Relaxed surfaces of Sc2Nb2C3In (P63/mmc)

Miller indices refer to the conventional cell with roughly a = 3.2 Å, c = 25.1 Å. A slab's termination, or an adsorbate's site, needn't be the most stable one. Unless it was free, the lattice is the bulk crystal's, which may come from another functional.

A (0001) slab (6 C, 2 In, 4 Nb and 4 Sc atoms), relaxed in PBEsol with the first 9 atoms held:
16
Lattice="3.2159 0 0 -1.608 2.7851 0 0 0 37.499" pbc="T T F"
Nb 1.608 0.928 12.389
C 0 1.857 13.706
Sc 0 0 14.899
In 1.608 0.928 17.466
Sc 0 0 20.033
C 0 1.857 21.225
Nb 1.608 0.928 22.543
C 0 0 23.757
Nb 0 1.857 24.972
Sc 0 0 7.483
C 1.608 0.928 8.622
Nb 0 1.857 9.977
C 0 0 11.179
C 1.608 0.928 26.296
Sc 0 0 27.481
In 0 1.857 30.051
